Relaxed structures from a DFT study of La on Al's site next to a vacancy of O in Al2O3 (R-3c)

They can include metastable forms, forms that only their symmetry keeps from distorting, and reference structures, such as a clean host or a free molecule. Many lattices were held, and may come from another functional. Learned potentials proposed many of the starting structures, and made any amorphous part.

A supercell with the defect (75 Al, 1 La and 113 O atoms), relaxed in r2SCAN:
189
Lattice="4.7596 10.9917 -4.3321 7.1393 -9.6178 -4.3321 -11.8989 -1.374 -4.3321" pbc="T T T"
Al -0.003 0 -11.066
Al -0.006 -2.74 -10.583
Al -2.383 1.358 -10.579
Al 2.383 1.363 -10.585
O -0.913 -4.141 -9.773
O 1.652 -2.854 -9.755
O 4.044 -1.253 -9.756
O 1.465 -0.001 -9.752
O 6.24 0.003 -9.773
O -0.718 1.273 -9.771
O 4.04 1.264 -9.75
O -3.113 2.853 -9.753
O -0.93 4.111 -9.752
O -3.112 -5.388 -9.746
O -3.097 -2.864 -9.747
O -0.728 -1.257 -9.75
O -3.311 -0.011 -9.745
O 1.653 2.834 -9.74
O -3.122 5.372 -9.747
Al -4.759 -5.507 -8.911
Al 0.004 -5.49 -8.91
Al 2.39 -1.369 -8.911
Al 7.14 -1.376 -8.906
Al -4.767 2.749 -8.907
Al -0.004 2.74 -8.908
Al 4.755 2.747 -8.899
Al -2.415 6.857 -8.904
Al -2.375 -1.376 -8.819
Al -4.759 -8.254 -8.421
Al -2.37 -4.126 -8.432
Al 2.392 -4.117 -8.431
Al -4.764 -0.008 -8.43
Al -0.006 0 -8.426
Al 4.767 0.004 -8.424
Al 9.521 -0.001 -8.41
Al -2.388 4.123 -8.428
Al 2.373 4.089 -8.417
Al -4.765 8.252 -8.416
O -3.836 -9.625 -7.587
O -6.411 -8.364 -7.59
O -1.659 -8.357 -7.575
O -4.034 -6.774 -7.583
O 0.716 -6.752 -7.571
O -6.221 -5.511 -7.592
O -1.465 -5.502 -7.573
O 3.305 -5.48 -7.567
O -4.035 -4.256 -7.579
O 0.747 -4.251 -7.592
O 5.502 -4.229 -7.58
O -1.571 -2.688 -7.645
O -6.454 -2.648 -7.596
O 3.133 -2.635 -7.598
O 7.878 -2.632 -7.582
O -3.925 -1.441 -7.643
O 0.964 -1.374 -7.605
O 5.692 -1.371 -7.592
O 10.442 -1.373 -7.591
O -6.413 -0.106 -7.575
O 3.128 -0.108 -7.583
O 7.871 -0.111 -7.59
O -1.654 -0.043 -7.639
O -4.05 1.511 -7.601
O 0.736 1.478 -7.575
O 5.494 1.487 -7.589
O 10.247 1.483 -7.589
O 3.306 2.742 -7.576
O 8.061 2.737 -7.584
O -6.228 2.76 -7.582
O -1.453 2.763 -7.59
O -4.041 4.027 -7.595
O 0.729 3.994 -7.571
O 5.482 4.012 -7.575
O -6.413 5.614 -7.593
O -1.66 5.6 -7.574
O 3.097 5.604 -7.584
O -3.84 6.878 -7.584
O -6.415 8.136 -7.586
O -1.643 8.126 -7.591
O -4.023 9.73 -7.577
O 0.898 6.815 -7.509
Al -4.849 -2.807 -6.795
Al 0.068 -2.761 -6.784
Al -2.39 1.405 -6.781
Al -7.141 -6.885 -6.741
Al -2.389 -6.881 -6.734
Al 2.363 -6.84 -6.72
Al 4.774 -2.743 -6.748
Al 9.526 -2.744 -6.735
Al -7.139 1.391 -6.736
Al 2.392 1.367 -6.737
Al 7.139 1.368 -6.735
Al -4.765 5.505 -6.744
Al -0.021 5.457 -6.709
Al 4.753 5.496 -6.737
Al -2.373 9.612 -6.741
Al -4.773 -5.52 -6.264
Al -0.02 -5.487 -6.254
Al 4.766 -5.503 -6.256
Al -7.141 -1.357 -6.263
Al 2.398 -1.386 -6.258
Al 7.155 -1.371 -6.25
Al 0.003 2.734 -6.259
Al -9.527 2.752 -6.253
Al -4.751 2.769 -6.255
Al 4.767 2.754 -6.255
Al -2.373 6.876 -6.259
Al 7.136 6.865 -6.255
Al 2.378 -9.584 -6.239
Al 2.358 6.852 -6.246
La -2.459 -1.503 -5.669
O 4.032 -9.731 -5.431
O 6.406 -8.15 -5.434
O 1.64 -8.128 -5.396
O -0.928 -6.869 -5.406
O 3.836 -6.866 -5.405
O -3.138 -5.676 -5.408
O 1.639 -5.618 -5.408
O 6.415 -5.619 -5.415
O -5.558 -4.053 -5.441
O -0.753 -3.976 -5.423
O 4.06 -4.024 -5.412
O 1.564 -2.829 -5.439
O -8.056 -2.737 -5.412
O 6.228 -2.748 -5.417
O -10.237 -1.481 -5.399
O -5.453 -1.483 -5.435
O -0.317 -1.481 -5.398
O 4.041 -1.492 -5.423
O -7.869 0.115 -5.407
O 1.718 0.134 -5.406
O 6.391 0.111 -5.44
O -3.321 0.459 -5.395
O -10.442 1.367 -5.415
O -5.738 1.425 -5.404
O -0.932 1.363 -5.42
O 3.859 1.389 -5.41
O -7.893 2.649 -5.406
O 1.654 2.636 -5.407
O 6.407 2.639 -5.419
O -3.093 2.763 -5.43
O -5.488 4.245 -5.419
O -0.715 4.229 -5.406
O 4.026 4.239 -5.418
O -3.302 5.525 -5.415
O 1.461 5.485 -5.391
O 6.208 5.496 -5.418
O -0.734 6.753 -5.402
O 4.02 6.773 -5.436
O 1.653 8.358 -5.431
O 6.418 8.353 -5.407
O 3.836 9.621 -5.427
Al 4.761 -8.242 -4.57
Al -2.462 -4.207 -4.558
Al 2.42 -4.161 -4.575
Al -9.52 0 -4.565
Al 4.759 -0.003 -4.585
Al 0.091 0.056 -4.551
Al 2.383 4.12 -4.565
Al -2.369 4.175 -4.574
Al 4.763 8.244 -4.572
Al -4.861 0.069 -4.54
Al 2.374 -6.885 -4.081
Al -4.763 -2.854 -4.122
Al 0.092 -2.755 -4.092
Al 4.75 -2.766 -4.106
Al -7.173 1.405 -4.089
Al 2.416 1.388 -4.091
Al -2.423 1.457 -4.096
Al 0.017 5.499 -4.078
Al 4.757 5.5 -4.09
O -3.98 -1.276 -3.357
O 3.109 -5.398 -3.25
O -1.657 -2.807 -3.33
O -1.488 -0.025 -3.34
O 3.106 5.387 -3.253
O 0.931 -4.135 -3.244
O 3.118 -2.872 -3.239
O 0.767 -1.255 -3.197
O -6.227 0.01 -3.248
O 3.309 0.008 -3.242
O -4.058 1.292 -3.194
O 0.743 1.266 -3.246
O -1.645 2.872 -3.24
O 3.114 2.866 -3.243
O 0.924 4.118 -3.238
Al -2.377 -1.368 -2.383
Al 2.409 -1.378 -2.391
Al 0.003 2.747 -2.4
Al 0.027 -0.014 -1.915
